Relaxed structures from a DFT study of the aqueous cleavage of the Ga-P bond of GaCl2(H2O)-PH2 (a cluster model of GaP) by acid hydrolysis with H3O⁺; 3 further explicit waters, hydrolysis

They can include metastable forms and fragments. Learned potentials proposed many of the starting structures.

The reactants' complex (2 Cl, 1 Ga, 13 H, 5 O and 1 P atoms, charge +1, singlet), relaxed in B3LYP-D4 in a continuum of water:
22
pbc="F F F"
O -0.677 1.165 -1.025
Ga 0.763 2.168 -0.096
Cl 0.285 4.26 -0.699
Cl 0.173 1.973 2.075
P 2.881 1.343 -0.607
O -0.706 -1.9 0.424
O 1.03 -1.189 2.133
O -2.531 -0.003 0.546
O 0.288 -1.19 -1.901
H -0.323 0.343 -1.463
H -1.43 0.853 -0.452
H 2.592 1.24 -1.996
H 2.509 0.001 -0.32
H -1.463 -1.239 0.519
H 0.003 -1.647 1.139
H -0.294 -1.723 -0.482
H 0.867 -0.234 2.269
H 0.906 -1.598 3.005
H -3.41 -0.192 0.177
H -2.688 0.379 1.426
H 1.258 -1.178 -1.965
H -0.032 -1.63 -2.706

The products' complex (2 Cl, 1 Ga, 13 H, 5 O and 1 P atoms, charge +1, singlet), relaxed in B3LYP-D4 in a continuum of water:
22
pbc="F F F"
O -1.61 0.525 0.102
Ga -0.845 -0.142 1.726
Cl -1.521 -2.181 2.08
Cl -1.276 1.318 3.285
P -1.773 -1.875 -2.102
O 1.942 2.207 0.704
O -0.369 2.554 -0.773
O 1.04 -0.154 1.431
O 1.88 -1.941 -0.224
H -1.134 1.368 -0.277
H 2.249 -2.715 0.231
H -2.816 -2.825 -1.973
H -1.867 -1.722 -3.508
H 2.784 2.212 0.219
H -1.674 -0.146 -0.63
H 2.073 2.807 1.457
H -0.807 3.389 -0.544
H 0.481 2.551 -0.272
H 1.378 -0.865 0.778
H 1.431 0.735 1.159
H -0.71 -2.811 -2.115
H 1.143 -2.289 -0.753

An intermediate (2 Cl, 1 Ga, 13 H, 5 O and 1 P atoms, charge +1, singlet), relaxed in B3LYP-D4 in a continuum of water:
22
pbc="F F F"
O 2.101 -0.991 -0.124
Ga 1.102 0.819 0.049
Cl 2.682 1.819 -1.175
Cl 1.229 0.639 2.274
P -0.145 3.02 0.284
O -0.341 -0.004 -0.934
O -2.59 1.269 -1.373
O 1.108 -3.009 1.336
O -0.967 -2.454 -0.394
H 2.161 -1.333 -1.032
H -0.326 -2.76 0.288
H 0.642 3.976 0.952
H -0.521 3.719 -0.879
H -1.196 0.507 -1.08
H 1.761 -1.745 0.436
H -0.584 -0.97 -0.712
H -2.489 2.032 -1.965
H -3.028 1.623 -0.582
H 1.001 -2.831 2.285
H 1.573 -3.86 1.281
H -1.332 3.044 1.04
H -1.841 -2.511 0.024
